Relaxed structures: amorphous Ge39Si30Se31

A learned potential made each cell by melting and quenching, and DFT then relaxed it at 0 K.

A cell of the glass, with its volume free (39 Ge, 31 Se and 30 Si atoms), relaxed in r2SCAN+rVV10:
100
Lattice="13.4312 0 0 0 13.4312 0 0 0 13.4312" pbc="T T T"
Ge 1.951 5.139 0.332
Ge 11.641 9.46 0.325
Se 4.804 12.486 0.439
Se 9.737 2.713 0.475
Se 13.274 1.842 0.586
Ge 9.418 8.789 0.792
Ge 2.745 9.222 1.173
Si 1.138 11.049 1.306
Ge 2.001 1.387 1.506
Si 8.257 12.587 1.47
Se 10.639 12.947 1.648
Ge 11.851 6.045 1.76
Se 6.333 9.199 1.788
Se 9.494 6.602 1.886
Si 2.499 6.935 1.917
Ge 6.299 3.03 1.991
Si 2.281 3.631 2.194
Ge 8.577 4.049 2.206
Si 8.269 10.366 2.231
Ge 12.719 10.021 2.434
Se 4.683 6.316 2.68
Si 4.42 10.004 2.693
Si 4.258 12.259 2.7
Si 1.991 12.748 2.662
Ge 7.112 0.788 2.99
Se 12.016 4.133 3.209
Ge 4.339 3.846 3.383
Ge 12.664 7.792 3.375
Ge 11.175 11.478 3.712
Si 0.794 4.374 3.824
Se 1.364 6.716 3.985
Se 9.099 10.396 4.316
Si 5.39 13.288 4.454
Si 5.155 7.45 4.733
Se 7.429 7.485 4.709
Se 8.82 0.765 4.786
Ge 9.103 3.472 4.809
Si 1.343 13.143 4.831
Se 4.003 9.393 4.857
Se 12.869 0.943 4.995
Ge 3.418 0.927 5.323
Se 11.552 7.965 5.445
Se 6.717 3.448 5.596
Ge 3.691 3.374 5.81
Se 0.793 11.151 5.78
Se 1.245 3.775 5.924
Ge 12.009 12.279 6
Ge 6.979 13.194 6.354
Ge 12.346 5.854 6.508
Se 4.273 6.331 6.464
Ge 9.931 5.193 6.63
Si 8.007 6.705 6.838
Si 6.248 5.202 6.953
Se 6.859 10.884 7.051
Si 4.018 0.821 7.644
Ge 6.333 1.597 8.007
Se 3.251 12.077 8.092
Se 9.923 13.409 8.285
Se 0.473 1.603 8.413
Se 9.344 3.71 8.45
Se 11.601 9.899 8.677
Si 7.713 7.948 8.834
Se 4.325 8.956 8.91
Si 12.67 6.364 8.998
Se 1.301 7.516 9.085
Si 7.806 10.327 9.063
Ge 2.738 2.135 9.192
Se 5.701 4.794 9.198
Si 9.906 11.349 9.384
Ge 3.058 4.607 9.582
Si 5.627 7.199 9.704
Se 6.073 0.16 10.048
Si 11.412 8.032 10.04
Ge 12.637 2.11 10.334
Si 3.088 12.044 10.339
Ge 10.406 1.119 10.429
Ge 9.244 7.21 10.491
Ge 9.787 4.777 10.561
Ge 12.294 4.595 10.728
Se 0.904 10.976 10.666
Ge 4.544 10.244 11.015
Si 1.323 8.628 11.1
Si 2.792 0.781 11.191
Ge 6.946 10.582 11.347
Si 10.019 12.437 11.471
Ge 8.887 2.739 11.623
Si 6.904 1.397 11.789
Si 4.9 6.722 11.902
Ge 0.534 0.87 11.974
Ge 3.777 4.587 12.059
Ge 12.698 8.017 12.107
Ge 8.05 8.419 12.264
Ge 3.405 8.584 12.343
Ge 7.843 12.673 12.535
Si 0.259 12.031 12.732
Ge 13.001 5.659 12.937
Ge 5.344 2.76 13.122
Se 6.809 6.51 13.095
Si 11.406 11.71 13.142
Si 3.728 1.046 13.301

A cell of the glass, with its volume free (39 Ge, 31 Se and 30 Si atoms), relaxed in r2SCAN+rVV10:
100
Lattice="13.5027 0 0 0 13.5027 0 0 0 13.5027" pbc="T T T"
Si 12.061 10.39 0.18
Ge 10.09 11.754 0.187
Ge 7.814 10.662 0.327
Ge 0.173 12.21 0.664
Si 2.978 1.378 0.758
Ge 0.895 2.502 0.932
Si 12.733 0.875 1.061
Si 9.518 2.895 1.063
Si 13.458 6.165 1.145
Se 10.086 7.525 1.054
Si 7.643 1.468 1.328
Se 3.44 8.987 1.553
Si 5.591 2.478 1.652
Si 11.587 8.972 2.034
Ge 6.334 6.23 2.243
Ge 4.724 11.031 2.153
Ge 3.846 6.566 2.429
Se 4.271 0.75 2.533
Si 0.281 4.214 2.49
Ge 10.229 12.82 2.559
Se 10.194 4.377 2.7
Se 13.434 7.798 2.78
Ge 7.118 10.707 2.752
Se 0.953 11.5 2.767
Ge 7.814 13.132 2.849
Se 5.67 4.07 3.229
Ge 11.962 0.936 3.287
Si 11.974 3.325 3.747
Se 2.124 4.17 3.843
Se 10.154 9.415 3.789
Se 7.73 6.937 4.096
Si 0.136 13.047 4.332
Si 10.724 11.527 4.504
Se 3.761 10.936 4.595
Se 3.845 7.371 4.834
Ge 1.909 1.033 4.889
Si 7.885 0.341 5.098
Se 8.345 2.564 5.115
Ge 6.162 7.966 5.542
Se 12.665 11.492 5.729
Ge 2.167 5.641 5.81
Ge 5.973 10.607 5.798
Ge 3.545 12.975 6.024
Ge 12.565 3.726 6.129
Se 11.798 7.462 6.123
Se 9.42 12.483 6.191
Ge 5.992 13.187 6.338
Si 0.843 2.156 6.733
Si 13.401 5.94 6.669
Se 4.776 2.995 6.79
Si 2.592 3.665 7.209
Ge 8.658 3.15 7.399
Se 8.849 8.889 7.568
Ge 6.913 7.342 7.839
Si 10.962 3.568 7.923
Se 3.145 11.64 8.075
Si 5.144 10.552 8.186
Se 3.36 7.036 8.434
Ge 10.966 7.492 8.382
Se 0.324 0.887 8.579
Ge 7.775 5.156 8.611
Ge 6.573 0.125 8.737
Se 0.589 9.605 8.767
Se 0.062 5.889 9.033
Si 4.652 2.969 9.112
Si 8.31 1.678 9.24
Ge 5.128 8.464 9.218
Ge 10.153 5.39 9.344
Se 10.886 11.112 9.389
Ge 11.875 1.961 9.462
Se 2.589 3.825 9.479
Si 1.508 7.66 9.583
Si 8.785 10.13 9.583
Ge 10.143 0.231 9.736
Si 12.085 9.127 9.762
Si 6.76 11.435 9.755
Se 4.574 0.833 9.886
Ge 6.09 4.454 10.292
Se 9.087 8.391 11.042
Ge 7.545 2.78 11.267
Si 12.147 3.043 11.63
Ge 5.288 8.118 11.593
Si 10.843 5.03 11.665
Si 1.448 8.084 11.941
Se 0.875 3.097 12.116
Ge 4.997 5.716 12.133
Ge 12.599 8.652 12.078
Si 9.8 0.099 12.155
Ge 6.442 12.004 12.17
Ge 7.512 0.692 12.581
Ge 3.436 9.365 12.607
Ge 8.833 4.303 12.76
Ge 7.419 8.469 12.787
Se 2.29 13.132 12.788
Si 11.695 6.682 13.137
Si 11.068 1.73 13.234
Se 4.367 2.858 13.213
Ge 4.177 11.646 13.22
Se 1.842 6.242 13.285
Ge 7.164 6.034 13.386

A cell of the glass, with its volume free (39 Ge, 31 Se and 30 Si atoms), relaxed in r2SCAN+rVV10:
100
Lattice="13.4872 0 0 0 13.4872 0 0 0 13.4872" pbc="T T T"
Se 5.484 6.374 0.179
Ge 3.56 2.327 0.636
Se 7.918 9.529 0.646
Si 1.054 13.323 0.808
Si 3.939 11.1 0.872
Ge 1.696 10.183 1.197
Se 7.316 13.129 1.248
Se 12.023 5.462 1.402
Ge 3.408 13.401 1.372
Si 1.606 7.813 1.645
Se 10.87 10.673 1.829
Ge 11.125 13.073 1.999
Se 9.948 2.699 2.051
Ge 6.46 3.343 2.2
Si 5.293 6.509 2.444
Si 2.862 3.471 2.749
Se 9.189 6.3 2.691
Si 7.084 9.494 2.785
Ge 4.758 10.088 2.896
Ge 13.438 13.371 2.891
Ge 8.996 0.642 2.984
Ge 13.443 6.617 2.977
Ge 6.399 1.015 3.109
Si 8.517 4.142 3.084
Ge 3.547 7.918 3.102
Si 0.717 11.124 3.171
Si 4.821 4.501 3.415
Ge 7.21 7.283 3.604
Si 4.14 0.083 3.651
Si 1.041 4.592 3.749
Si 12.14 10.269 3.717
Se 12.776 3.186 4.232
Se 8.408 10.769 4.238
Si 2.884 1.853 4.447
Si 0.585 1.353 4.696
Si 4.136 11.508 4.741
Ge 12.538 8.124 4.751
Ge 1.847 11.02 5.209
Ge 3.117 7.233 5.44
Ge 8.16 4.051 5.475
Se 11.532 11.571 5.538
Ge 5.645 4.379 5.694
Si 1.763 5.283 5.835
Ge 1.278 8.765 5.913
Ge 7.261 7.538 6.041
Si 7.561 9.901 6.219
Si 4.007 2.731 6.291
Se 9.174 2.119 6.474
Ge 5.644 11.259 6.578
Si 0.112 11.964 6.575
Se 6.734 13.388 6.644
Ge 11.34 7.032 6.669
Se 0.033 0.744 6.849
Ge 9.055 5.958 6.76
Ge 5.138 6.613 6.786
Ge 13.405 5.811 7.28
Se 2.48 3.874 7.516
Ge 4.991 1.134 7.724
Se 9.073 10.357 7.896
Se 12.399 3.762 7.985
Si 1.084 9.004 8.249
Se 3.226 13.039 8.252
Si 8.603 2.515 8.682
Se 0.08 11.057 8.693
Si 4.58 11.198 8.683
Si 9.01 4.814 8.932
Ge 3.335 9.173 9.046
Si 4.789 7.2 9.134
Ge 11.64 7.572 9.12
Ge 6.346 2.124 9.535
Ge 0.578 6.983 9.457
Ge 11.296 5.141 9.567
Se 9.931 1.161 9.94
Si 7.933 9.925 9.857
Se 0.287 0.832 10.304
Ge 2.621 1.766 10.261
Se 4.002 5.45 10.426
Ge 6.765 7.864 10.366
Ge 6.127 11.417 10.501
Si 7.855 5.789 10.679
Si 6.103 0.264 11.057
Ge 6.01 4.18 11.077
Si 10.498 8.056 11.215
Se 9.688 10.212 11.315
Se 2.796 9.456 11.371
Se 12.497 4.412 11.575
Se 3.892 0.136 11.708
Ge 9.711 2.313 12.231
Si 4.703 10.336 12.258
Se 9.306 6.418 12.376
Se 1.893 3.09 12.526
Se 12.386 8.326 12.496
Ge 0.235 1.253 12.578
Ge 7.438 1.146 12.826
Ge 6.147 8.509 12.769
Si 13.013 6.169 12.981
Se 11.233 0.414 13.055
Se 0.432 11.47 13.107
Ge 5.847 2.973 13.323
Se 1.819 6.406 13.346

A cell of the glass, with its volume free (39 Ge, 31 Se and 30 Si atoms), relaxed in r2SCAN+rVV10:
100
Lattice="13.3589 0 0 0 13.3589 0 0 0 13.3589" pbc="T T T"
Ge 13.036 0.702 0.104
Ge 6.367 11.046 0.134
Se 10.557 3.462 0.244
Ge 6.691 7.338 0.156
Ge 4.481 6.203 0.36
Se 7.506 4.158 0.686
Ge 1.188 4.05 0.936
Se 10.452 6.953 0.869
Si 12.467 10.81 0.953
Si 12.521 2.773 1.159
Ge 5.981 13.31 1.186
Ge 4.912 3.762 1.285
Si 3.012 7.878 1.348
Se 8.506 0.428 1.372
Se 6.591 9.226 1.589
Ge 8.272 6.243 1.703
Ge 1.177 6.345 1.856
Se 0.177 12.579 1.87
Se 2.497 2.594 2.369
Ge 12.248 7.154 2.435
Ge 7.225 2.567 2.59
Ge 12.06 9.524 2.934
Se 4.294 10.999 3.018
Se 12.481 2.171 3.374
Ge 3.139 8.866 3.717
Se 0.869 10.23 3.765
Ge 8.991 3.713 4.054
Se 8.427 10.52 4.051
Se 2.232 5.919 4.159
Ge 8.235 6.084 4.216
Ge 5.477 3.838 4.524
Si 11.334 3.805 4.471
Se 6.099 0.135 4.634
Ge 2.964 3.562 4.648
Ge 11.922 6.115 4.57
Si 10.437 9.716 4.766
Si 4.124 12.268 4.83
Se 2.401 0.337 4.87
Se 9.517 0.306 4.981
Ge 10.023 7.414 5.334
Se 5.536 8.067 5.337
Si 6.294 5.893 5.657
Si 8.486 2.268 5.89
Ge 0.557 6.414 5.893
Ge 7.808 11.943 5.987
Si 6.126 2.017 6.088
Ge 0.598 10.663 6.145
Se 12.815 1.06 6.629
Si 11.842 3.221 6.7
Ge 11.581 10.715 6.7
Si 10.942 13.055 6.755
Ge 1.454 8.472 6.923
Se 4.261 11.259 6.928
Ge 3.903 8.724 7.056
Ge 1.915 12.738 7.149
Ge 2.276 3.319 7.246
Ge 0.206 4.648 7.635
Si 9.318 7.558 7.626
Si 7.446 6.196 7.699
Ge 9.785 2.786 7.794
Se 3.888 5.181 7.829
Se 8.564 9.708 7.98
Ge 5.342 1.554 8.419
Si 10.078 0.618 8.71
Si 8.263 4.286 8.779
Ge 2.854 1.401 8.895
Ge 12.124 10.056 9.224
Ge 0.75 8.34 9.256
Si 4.521 8.671 9.419
Ge 12.87 6.236 9.467
Si 10.471 6.72 9.544
Si 6.249 7.049 9.555
Se 0.153 12.045 9.627
Se 8.074 13.331 9.55
Si 6.456 3.235 9.771
Si 4.981 5.089 9.922
Ge 4.562 13.118 10.007
Si 11.867 0.19 10.136
Ge 9.59 10.63 10.144
Se 12.614 2.371 10.313
Si 5.062 10.749 10.429
Se 9.416 4.995 10.638
Si 2.676 7.908 10.705
Si 1.503 2.223 10.837
Se 9.868 8.281 11.183
Ge 7.595 1.701 11.299
Si 7.486 8.016 11.333
Ge 7.267 10.391 11.296
Si 3.443 5.814 11.53
Se 13.107 5.599 11.776
Si 1.7 4.325 11.927
Ge 5.52 0.701 12.185
Se 4.434 2.856 12.328
Si 11.106 13.287 12.314
Se 1.77 0.542 12.359
Se 3.866 10.922 12.527
Se 0.16 9.658 12.606
Si 2.407 9.068 12.763
Si 9.46 1.501 12.928
Se 10.486 11.262 13.245

A cell of the glass, with its volume free (39 Ge, 31 Se and 30 Si atoms), relaxed in r2SCAN+rVV10:
100
Lattice="13.4366 0 0 0 13.4366 0 0 0 13.4366" pbc="T T T"
Ge 0.008 5.175 0.244
Ge 10.998 9.262 0.399
Ge 6.18 0.004 0.467
Ge 9.041 10.866 0.465
Se 2.436 4.606 0.668
Se 5.912 4.837 0.714
Ge 3.895 0.324 1.142
Ge 0.324 1.262 1.07
Ge 7.644 3.108 1.245
Se 4.532 7.987 1.334
Se 0.518 8.274 1.316
Ge 3.152 11.455 1.265
Si 5.153 10.223 1.638
Ge 13.081 12.453 1.808
Se 10.549 1.75 2.196
Se 9.169 4.819 2.284
Ge 10.765 7.534 2.306
Ge 7.533 0.63 2.375
Se 8.296 8.315 2.408
Ge 13.092 4.545 2.634
Ge 8.915 11.96 2.653
Si 0.917 2.507 3.011
Si 1.547 11.538 3.05
Ge 11.063 12.989 3.101
Ge 3.134 1.516 3.171
Si 1.381 9.204 3.256
Si 10.93 3.699 3.37
Si 3.418 8.036 3.392
Ge 7.226 6.356 3.656
Si 6 10.454 3.836
Se 2.946 5.862 3.854
Se 4.889 2.792 4.257
Si 0.666 5.862 4.292
Ge 8.374 10.108 4.325
Si 6.27 0.972 4.38
Se 11.304 8.705 4.441
Si 2.715 12.998 4.559
Si 0.008 8.047 4.753
Se 4.983 8.669 4.934
Ge 5.035 12.408 4.873
Ge 0.422 2.114 5.313
Si 11.083 13.043 5.443
Se 8.644 6.77 5.647
Si 10.615 3.444 5.71
Se 12.512 11.348 5.94
Se 8.37 3.371 6.106
Si 0.472 4.44 6.127
Si 7.746 1.15 6.199
Si 11.804 1.592 6.301
Se 8.948 12.614 6.281
Si 1.763 0.486 6.514
Se 5.19 5.802 6.623
Se 1.028 8.091 6.833
Se 11.791 5.031 6.939
Se 5.124 12.266 7.292
Si 7.192 6.606 7.378
Ge 0.172 12.491 7.749
Se 10.895 8.271 7.914
Ge 1.94 4.529 8.029
Ge 6.367 0.73 8.126
Se 6.751 8.76 8.062
Ge 2.527 2.09 8.169
Si 12.303 0.96 8.474
Si 4.301 4.957 8.541
Si 13.055 8.596 8.613
Ge 4.794 2.575 8.898
Se 2.819 9.73 8.883
Se 8.166 5.299 8.979
Si 0.67 10.603 9.226
Se 10.717 11.282 9.317
Se 10.384 1.531 9.587
Ge 0.77 1.546 9.752
Ge 0.361 5.249 9.876
Ge 10.002 9.097 9.986
Si 7.609 8.723 10.168
Se 3.786 13.049 10.345
Ge 7.141 13.091 10.295
Se 4.356 6.241 10.544
Ge 9.594 12.933 10.524
Ge 0.123 7.482 10.76
Ge 3.947 10.699 10.766
Si 7.804 6.423 10.974
Ge 6.391 10.713 10.973
Si 0.612 3.338 11.234
Si 1.645 13.306 11.192
Ge 4.994 2.916 11.301
Si 0.623 11.256 11.504
Si 6.039 5.047 11.803
Ge 11.231 7.942 11.754
Si 6.643 1.312 12.003
Se 9.683 6.12 12.248
Si 2.745 3.283 12.278
Se 8.489 2.64 12.412
Ge 2.467 10.246 12.665
Se 12.497 2.823 12.92
Se 10.331 12.804 12.873
Ge 2.343 7.775 13.005
Ge 2.242 1.118 13.068
Ge 12.33 11.253 13.21
Ge 6.647 11.067 13.374

A cell of the glass, with its volume free (39 Ge, 31 Se and 30 Si atoms), relaxed in r2SCAN+rVV10:
100
Lattice="13.4757 0 0 0 13.4757 0 0 0 13.4757" pbc="T T T"
Ge 2.038 4.743 0.128
Ge 9.562 3.694 0.26
Si 12.33 6.954 0.348
Ge 0.423 8.786 0.292
Se 7.619 2.249 0.566
Se 5.318 5.507 0.8
Si 7.333 6.56 0.999
Se 7.22 8.829 1.044
Se 11.464 0.98 1.122
Si 9.675 12.976 1.115
Ge 3.83 0.615 1.313
Se 1.61 13.139 1.461
Si 10.69 10.909 1.624
Se 5.358 12.262 1.573
Se 3.78 9.031 2.247
Se 11.874 6.229 2.477
Ge 9.107 9.327 2.472
Ge 1.431 8.432 2.634
Ge 2.691 4.309 2.714
Se 0.367 3.605 2.821
Se 8.224 5.638 2.879
Ge 8.173 0.423 3.004
Si 9.921 7.176 3.142
Si 4.107 11.115 3.109
Ge 3.802 2.122 3.233
Si 11.973 0.42 3.313
Si 11.956 11.547 3.529
Si 2.147 12.27 3.527
Se 6.091 2.544 3.875
Ge 0.589 10.476 3.862
Si 0.196 1.775 4.216
Si 10.055 1.136 4.471
Ge 8.581 10.345 4.634
Si 2.295 0.872 4.683
Ge 7.173 12.289 4.708
Ge 3.19 5.711 4.793
Se 10.504 3.375 4.936
Ge 0.716 6.319 4.873
Se 5.078 11.176 5.162
Se 10.413 7.376 5.384
Ge 4.5 7.806 5.389
Si 10.638 11.295 5.468
Si 12.534 2.811 5.997
Ge 6.12 3.399 6.172
Ge 8.35 8.579 6.255
Ge 0.364 9.969 6.267
Ge 9.989 13.347 6.526
Ge 3.775 4.026 6.559
Se 0.215 4.623 6.719
Ge 2.796 1.789 6.835
Si 6.454 7.231 6.814
Ge 7.708 5.159 6.896
Se 0.865 7.747 7.047
Ge 7.701 12.886 7.027
Se 1.67 11.714 7.242
Ge 10.27 5.283 7.276
Ge 11.629 10.177 7.333
Ge 3.22 7.395 7.532
Ge 6.479 1.442 7.63
Se 4.415 0.243 7.737
Si 9.769 8.894 8.181
Ge 12.486 2.124 8.305
Ge 6.902 11.102 8.59
Ge 11.017 0.276 8.725
Si 1.353 1.928 8.727
Si 3.438 5.201 8.69
Se 3.963 9.291 8.919
Se 7.309 4.449 9.21
Se 9.873 6.909 9.189
Ge 6.405 8.021 9.209
Ge 12.105 11.623 9.268
Ge 11.331 4.013 9.442
Si 1.012 11.598 9.449
Si 1.895 3.911 9.933
Ge 7.148 1.391 10.017
Ge 5.441 5.77 9.979
Se 8.844 10.045 10.013
Si 1.855 0.177 10.198
Se 13.209 7.315 10.233
Si 6.189 12.668 10.357
Si 9.449 0.957 10.524
Si 13.31 5.041 10.55
Si 2.368 9.924 10.551
Si 3.955 12.997 11.083
Ge 10.738 11.145 11.228
Se 10.598 2.698 11.514
Si 1.353 8.099 11.663
Se 0.686 1.215 11.975
Si 2.352 2.864 12.01
Ge 6.312 2.521 12.058
Si 6.062 4.885 12.15
Se 2.971 6.584 12.212
Si 9.251 12.813 12.244
Se 3.419 11.039 12.26
Se 7.147 11.886 12.324
Se 8.22 5.716 12.447
Ge 4.204 1.433 12.527
Se 10.49 7.798 12.845
Se 13.052 4.789 12.96
Ge 11.723 9.887 13.151
